Relaxed structures: MoTe2 on HfSeS

In the stack, the two sheets are strained by up to about 3% to share a cell.

The stack (Hf12Mo13S12Se12Te26), relaxed in r2SCAN+rVV10:
75
Lattice="12.7758 0 0 6.3879 11.0641 0 0 0 24.1723" pbc="T T F"
Se 4.259 0 6.999
Se 10.646 0 6.999
Se 1.064 1.845 6.999
Se 7.452 1.844 7
Se 4.258 3.688 6.999
Se 10.646 3.689 6.999
Se 7.453 5.532 6.999
Se 13.84 5.532 6.999
Se 4.258 7.375 6.999
Se 10.647 7.376 6.999
Se 7.453 9.22 6.999
Se 13.841 9.22 6.999
Hf 0 0 8.606
Hf 6.388 -0.001 8.607
Hf 3.194 1.844 8.606
Hf 9.582 1.844 8.606
Hf 6.388 3.688 8.606
Hf 12.776 3.688 8.606
Hf 3.193 5.532 8.607
Hf 9.582 5.533 8.607
Hf 6.388 7.377 8.606
Hf 12.776 7.376 8.607
Hf 9.582 9.22 8.606
Hf 15.97 9.22 8.606
S 2.129 0.002 9.987
S 5.322 1.846 9.996
S 11.708 1.843 9.992
S 8.518 3.687 9.997
S 14.902 3.689 9.996
S 5.325 5.531 9.996
S 11.712 5.533 9.998
S 8.521 7.378 9.991
S 14.905 7.375 9.998
S 5.324 9.216 9.989
S 11.713 9.222 9.995
S 14.905 11.062 9.996
Te 5.716 0.451 13.58
Te 9.156 1.307 13.58
Te 12.598 2.157 13.583
Te 3.26 3.006 13.58
Te 6.697 3.858 13.578
Te 10.138 4.709 13.578
Te 13.578 5.56 13.576
Te 4.238 6.413 13.579
Te 7.677 7.262 13.585
Te 11.119 8.11 13.58
Te 14.559 8.965 13.578
Te 17.998 9.818 13.587
Te 8.664 10.665 13.588
Mo 0.31 0.171 15.378
Mo 3.751 1.021 15.377
Mo 7.189 1.872 15.376
Mo 10.629 2.723 15.376
Mo 14.07 3.575 15.377
Mo 4.733 4.426 15.376
Mo 8.172 5.275 15.376
Mo 11.612 6.126 15.376
Mo 15.051 6.979 15.376
Mo 5.714 7.83 15.378
Mo 9.155 8.679 15.378
Mo 12.594 9.531 15.376
Mo 16.033 10.384 15.377
Te 5.715 0.454 17.172
Te 9.155 1.305 17.172
Te 12.594 2.156 17.172
Te 3.258 3.007 17.172
Te 6.698 3.858 17.172
Te 10.137 4.709 17.172
Te 13.577 5.56 17.172
Te 4.241 6.411 17.172
Te 7.681 7.262 17.172
Te 11.12 8.113 17.172
Te 14.56 8.965 17.172
Te 17.999 9.816 17.172
Te 8.663 10.667 17.172
